Relaxed structures: I-4 Zr3Te(100) on F-43m AlAs(100)

1 cell of Zr3Te(100) on 4 of AlAs(100), with [001] along [001]; the film is strained by +0.3% and −0.3% in the plane and +0.1% along its normal. The learned potential PET-MAD placed the film on the substrate, for up to three pairs of terminations. DFT then relaxed up to 6 Å on each side of the interface, with the rest of the substrate held and the rest of the film rigid, and the same atoms of each slab alone.

The interface (28 Al, 28 As, 12 Te and 36 Zr atoms), relaxed in r2SCAN+rVV10:
104
Lattice="4.0073 4.0073 0 -8.0146 8.0146 0 0 0 48" pbc="T T F"
As -2.002 3.728 6.539
As 2.004 4.293 6.541
As -6.01 7.735 6.539
As -2.003 8.3 6.541
Al 2.007 2.007 6.718
Al -2.001 6.014 6.718
Al -4.006 4.005 8.011
Al 0 4.005 8.011
Al -8.013 8.013 8.011
Al -4.008 8.012 8.011
As 0.015 2 9.461
As -3.993 6.007 9.461
As -0.015 6.009 9.461
As -4.022 10.016 9.461
Al -2.004 2.004 10.874
Al 2.004 2.004 10.874
Al -6.011 6.011 10.874
Al -2.004 6.011 10.874
As -2.004 4.007 12.29
As 2.004 4.007 12.29
As -6.011 8.015 12.29
As -2.004 8.015 12.29
Al 0 0 13.707
Al -4.007 4.007 13.707
Al 0 4.007 13.707
Al -4.007 8.015 13.707
As 0 2.004 15.124
As -4.007 6.011 15.124
As 0 6.011 15.124
As -4.007 10.018 15.124
Al -2.004 2.004 16.541
Al 2.004 2.004 16.541
Al -6.011 6.011 16.541
Al -2.004 6.011 16.541
As -2.004 4.007 17.958
As 2.004 4.007 17.958
As -6.011 8.015 17.958
As -2.004 8.015 17.958
Al -3.998 4.034 19.392
Al -0.001 3.97 19.357
Al 4 3.999 19.376
Al -4.003 8.022 19.353
As 0.007 5.97 20.739
As 0.022 1.982 20.82
As -3.984 6.073 20.804
As -4.019 10.005 20.787
Al -6.024 6.033 22.189
Al 1.985 5.95 22.169
Al -1.938 6.147 22.217
Al -5.99 9.915 22.252
As -2.376 4.033 23.468
As 2.257 3.894 23.649
As -1.679 8.168 23.658
As -6.039 7.925 23.796
Al -0.177 3.949 24.455
Al -3.717 7.34 24.601
Zr 1.872 5.922 25.36
Zr 1.289 1.926 25.487
Zr -3.657 4.716 25.894
Te -0.906 6.091 26.207
Zr -5.533 7.194 26.745
Te -4.049 9.832 26.652
Zr -0.437 3.525 27.41
Zr 3.28 4.475 27.708
Zr -2.473 7.77 27.933
Zr 0.815 6.736 28.512
Te -4.281 5.523 28.732
Zr -6.039 9.444 28.815
Zr -3.009 10.376 29.593
Te 1.12 4.125 29.706
Zr -1.688 5.301 30.015
Zr -0.758 2.011 30.479
Zr -3.969 7.762 30.879
Zr -0.8 7.985 31.137
Te -6.695 8.366 31.657
Zr 2.738 2.921 31.807
Zr 0.509 5.164 32.308
Te -2.085 3.748 32.467
Zr -2.49 9.645 32.99
Zr -2.692 6.462 33.252
Zr -0.364 1.689 33.671
Zr -5.201 8.762 34.159
Te 1.742 3.578 34.47
Zr -0.068 7.437 34.539
Zr -0.981 4.368 35.279
Te -4.891 6.135 35.344
Zr -3.675 11.274 35.666
Zr -2.788 8.042 36.15
Zr 2.023 5.796 36.516
Zr 1.208 1.956 36.781
Te -0.717 6.383 37.314
Zr -3.275 4.922 37.569
Zr -5.546 7.103 38.063
Te -4.12 9.722 38.127
Zr -0.373 3.685 38.683
Zr 3.271 4.45 38.826
Zr -2.521 7.578 39.32
Zr 0.797 6.664 39.788
Zr -6.147 9.424 40.099
Te -4.429 5.428 40.384
Zr -3.18 10.702 40.75
Zr -1.573 4.935 41.101
Te 1.348 4.107 41.245
Zr -0.73 2.199 41.481

The strained slab of I-4 Zr3Te(100) alone (12 Te and 36 Zr atoms), relaxed in r2SCAN+rVV10:
48
Lattice="4.0073 4.0073 0 -8.0146 8.0146 0 0 0 30.24" pbc="T T F"
Zr 1.94 5.766 7.164
Te -0.792 6.615 7.297
Zr 1.394 2.28 7.425
Zr -3.147 5.009 7.85
Te -3.865 9.717 8.122
Zr -5.424 7.239 8.457
Zr -0.496 3.832 8.854
Zr 3.286 4.414 9.219
Zr -2.365 7.671 9.57
Zr 0.806 6.736 10.006
Te -4.258 5.545 10.417
Zr -5.961 9.499 10.365
Zr -2.956 10.393 11.163
Te 1.135 4.134 11.26
Zr -1.657 5.275 11.584
Zr -0.732 2.006 12.062
Zr -3.926 7.763 12.466
Zr -0.756 7.986 12.725
Te -6.652 8.367 13.244
Zr 2.781 2.922 13.395
Zr 0.552 5.165 13.895
Te -2.042 3.749 14.054
Zr -2.447 9.646 14.577
Zr -2.649 6.463 14.839
Zr -0.321 1.69 15.258
Zr -5.158 8.763 15.747
Te 1.785 3.579 16.057
Zr -0.025 7.438 16.126
Zr -0.938 4.369 16.866
Te -4.848 6.136 16.931
Zr -3.631 11.275 17.253
Zr -2.745 8.043 17.737
Zr 2.066 5.797 18.104
Zr 1.251 1.957 18.368
Te -0.674 6.384 18.901
Zr -3.232 4.923 19.156
Zr -5.502 7.104 19.65
Te -4.077 9.723 19.715
Zr -0.329 3.686 20.27
Zr 3.314 4.451 20.414
Zr -2.478 7.579 20.908
Zr 0.84 6.665 21.376
Zr -6.104 9.425 21.686
Te -4.386 5.429 21.971
Zr -3.137 10.703 22.337
Zr -1.53 4.936 22.688
Te 1.391 4.108 22.832
Zr -0.687 2.2 23.068

The interface (28 Al, 28 As, 12 Te and 36 Zr atoms), relaxed in r2SCAN+rVV10:
104
Lattice="4.0073 4.0073 0 -8.0146 8.0146 0 0 0 50.4" pbc="T T F"
As -2.001 3.984 6.983
As -6.008 7.992 6.983
Al -3.483 4.006 8.776
Al -0.526 4.009 8.78
Al -7.49 8.014 8.776
Al -4.533 8.017 8.78
As 0.004 2.005 10.092
As -4.003 6.012 10.092
As 0 6.012 10.095
As -4.007 10.019 10.095
Al 2.004 2.027 11.523
Al -2.004 6.035 11.523
Al 2.005 5.987 11.521
Al -2.003 9.994 11.521
As -2.004 4.007 12.932
As 2.004 4.007 12.932
As -6.011 8.015 12.932
As -2.004 8.015 12.932
Al 0 0 14.349
Al -4.007 4.007 14.349
Al 0 4.007 14.349
Al -4.007 8.015 14.349
As 0 2.004 15.766
As -4.007 6.011 15.766
As 0 6.011 15.766
As -4.007 10.018 15.766
Al -2.004 2.004 17.183
Al 2.004 2.004 17.183
Al -6.011 6.011 17.183
Al -2.004 6.011 17.183
As -2.004 4.007 18.6
As 2.004 4.007 18.6
As -6.011 8.015 18.6
As -2.004 8.015 18.6
Al 0 0 20.016
Al -4.007 4.007 20.016
Al 0 4.007 20.016
Al -4.007 8.015 20.016
As 0.088 1.981 21.399
As -4.097 6.023 21.42
As 0.003 6.028 21.407
As -3.966 10.02 21.486
Al -1.929 2.016 22.74
Al -2.071 6.068 22.753
Al -5.976 9.974 22.904
Al -6 6.02 23.016
As -1.831 4.058 24.07
As 1.93 4.038 24.181
As -2.134 7.936 24.313
As -5.916 8.092 24.515
Al 0.12 7.429 25.172
Al -0.133 0.289 25.581
Al 0.054 4.5 25.728
As -4.115 5.472 26.622
Al -4.144 9.79 26.742
As -0.844 2.409 26.866
Zr -2.227 7.75 27.148
Zr -5.858 7.294 27.229
Zr 0.73 6.693 27.964
Te -1.726 5.211 28.454
Zr 3.376 4.35 28.551
Te -6.067 9.847 28.65
Zr -4.428 5.578 29.426
Zr -3.432 9.3 29.687
Zr 0.007 3.485 29.795
Te 1.748 5.719 30.639
Zr -1.09 6.915 30.604
Zr -6.4 8.01 30.839
Zr 2.583 3.019 31.57
Te -3.716 7.141 31.701
Zr -2.495 4.34 31.927
Zr -1.815 9.292 32.474
Zr -0.029 2.081 32.846
Zr 0.194 5.251 33.104
Te -3.432 11.377 33.624
Zr -4.87 8.788 33.774
Zr -2.627 6.56 34.275
Te -0.036 7.973 34.434
Zr 1.854 3.561 34.957
Zr -1.329 3.358 35.219
Zr -2.095 9.694 35.638
Zr -7.044 8.864 36.127
Te -4.213 7.792 36.437
Zr -0.354 5.983 36.506
Zr -3.423 5.07 37.246
Te 2.351 5.167 37.311
Zr -4.531 10.391 37.633
Zr 0.251 3.262 38.117
Zr -1.995 8.073 38.484
Zr -5.835 7.258 38.748
Te -1.408 5.334 39.281
Zr 1.139 6.783 39.536
Zr 3.319 4.512 40.03
Te 1.931 1.93 40.094
Zr -4.106 5.678 40.65
Zr -3.341 9.322 40.794
Zr -0.213 3.529 41.288
Zr -1.127 6.848 41.756
Zr -6.382 7.918 42.066
Te 1.644 5.628 42.351
Zr -5.103 10.885 42.717
Zr -2.856 4.477 43.068
Te -3.684 7.398 43.212
Zr -1.584 9.328 43.448

The interface (28 Al, 28 As, 12 Te and 36 Zr atoms), relaxed in r2SCAN+rVV10:
104
Lattice="4.0073 4.0073 0 -8.0146 8.0146 0 0 0 48" pbc="T T F"
As -2.002 3.728 6.526
As 2.004 4.293 6.528
As -6.01 7.735 6.526
As -2.003 8.3 6.528
Al 2.007 2.007 6.704
Al -2.001 6.014 6.704
Al -4.006 4.005 7.997
Al 0 4.005 7.998
Al -8.013 8.013 7.997
Al -4.008 8.012 7.998
As 0.015 2 9.447
As -3.993 6.007 9.447
As -0.015 6.009 9.447
As -4.022 10.016 9.447
Al -2.004 2.004 10.86
Al 2.004 2.004 10.86
Al -6.011 6.011 10.86
Al -2.004 6.011 10.86
As -2.004 4.007 12.277
As 2.004 4.007 12.277
As -6.011 8.015 12.277
As -2.004 8.015 12.277
Al 0 0 13.694
Al -4.007 4.007 13.694
Al 0 4.007 13.694
Al -4.007 8.015 13.694
As 0 2.004 15.11
As -4.007 6.011 15.11
As 0 6.011 15.11
As -4.007 10.018 15.11
Al -2.004 2.004 16.527
Al 2.004 2.004 16.527
Al -6.011 6.011 16.527
Al -2.004 6.011 16.527
As -2.004 4.007 17.944
As 2.004 4.007 17.944
As -6.011 8.015 17.944
As -2.004 8.015 17.944
Al -0.009 4.016 19.329
Al -4.02 8.002 19.348
Al -3.999 4.042 19.373
Al -4 12.01 19.37
As -0.007 2.03 20.737
As -0.021 6.012 20.737
As -4.038 6.051 20.815
As -3.97 9.977 20.787
Al -2.028 2.046 22.122
Al 2.006 2.007 22.119
Al -1.992 6.169 22.188
Al -2.018 9.916 22.293
As -2.36 4.105 23.378
As 2.317 4.059 23.583
As -6.14 7.963 23.67
As -1.866 7.977 23.929
Al 1.254 2.105 24.793
Al -4.095 8.629 24.913
Zr -2.014 2.382 25.287
Zr -3.193 5.779 25.434
Zr -4.314 11.495 25.92
Te -0.334 4.816 26.04
Te -5.772 6.258 26.886
Zr -0.754 7.469 27.145
Zr 0.299 2.256 27.276
Zr -3.899 8.356 27.749
Zr 1.735 5.169 28.259
Zr -2.029 4.35 28.358
Te -5.446 10.507 28.914
Zr -6.931 7.94 29.117
Zr -4.783 5.617 29.597
Te -2.195 7.061 29.718
Zr -0.33 2.709 30.307
Zr 0.515 6.506 30.593
Zr -4.204 8.811 30.964
Zr 2.869 3.975 31.453
Zr -2.463 5.101 31.832
Te -6.322 6.91 31.763
Te 0.242 4.285 32.637
Zr -1.525 8.195 32.572
Zr 1.374 1.494 32.959
Zr -1.858 2.38 33.443
Zr -4.141 7.21 33.863
Zr -3.919 10.38 34.121
Te -3.537 4.484 34.641
Zr -0.968 5.902 34.791
Zr 1.275 3.674 35.292
Te -0.141 1.08 35.451
Zr -2.259 8.689 35.974
Zr -5.442 8.487 36.236
Zr -2.227 2.777 36.603
Zr -3.151 5.981 37.12
Te -0.34 4.892 37.416
Zr -4.444 11.115 37.518
Zr 0.531 2.203 38.3
Te -5.739 6.301 38.294
Zr -0.659 7.478 38.713
Zr -3.818 8.387 39.154
Zr 1.815 5.176 39.486
Zr -1.885 4.485 39.818
Zr -6.916 8.004 40.258
Te -5.361 10.476 40.517
Zr -4.728 5.646 40.863
Zr -0.148 2.843 41.293
Te -2.327 7.231 41.432
Zr 0.477 6.508 41.526

The strained slab of I-4 Zr3Te(100) alone (12 Te and 36 Zr atoms), relaxed in r2SCAN+rVV10:
48
Lattice="4.0073 4.0073 0 -8.0146 8.0146 0 0 0 30.24" pbc="T T F"
Zr -2.226 2.848 7.199
Te -0.238 4.845 7.415
Zr -3.157 5.746 7.661
Zr 3.376 3.485 7.892
Te -5.973 6.186 8.283
Zr 0.351 2.162 8.566
Zr -0.683 7.417 8.847
Zr -4.072 8.332 9.27
Zr 1.74 5.193 9.836
Zr -1.873 4.392 9.988
Te 2.41 2.458 10.53
Zr -7.066 7.887 10.617
Zr -4.808 5.673 11.067
Te -2.25 7.132 11.298
Zr -0.305 2.709 11.867
Zr 0.472 6.538 12.142
Zr -4.241 8.846 12.507
Zr 2.832 4.009 12.995
Te -6.359 6.945 13.306
Zr -2.499 5.135 13.375
Zr -1.562 8.23 14.115
Te 0.206 4.319 14.18
Zr 1.338 1.529 14.502
Zr -1.895 2.415 14.986
Zr -4.178 7.245 15.406
Zr -3.956 10.415 15.664
Te -3.574 4.519 16.184
Zr -1.005 5.937 16.334
Zr 1.238 3.709 16.835
Te -0.178 1.115 16.994
Zr -2.295 8.724 17.517
Zr -5.479 8.522 17.779
Zr -2.264 2.812 18.146
Zr -3.188 6.016 18.663
Te -0.376 4.927 18.958
Zr -4.481 11.15 19.061
Zr 0.494 2.238 19.843
Te -5.776 6.335 19.837
Zr -0.696 7.513 20.256
Zr -3.855 8.422 20.697
Zr 1.778 5.211 21.029
Zr -1.922 4.52 21.361
Zr -6.953 8.039 21.801
Te -5.398 10.51 22.06
Zr -4.765 5.68 22.406
Zr -0.185 2.877 22.836
Te -2.364 7.265 22.975
Zr 0.441 6.543 23.069
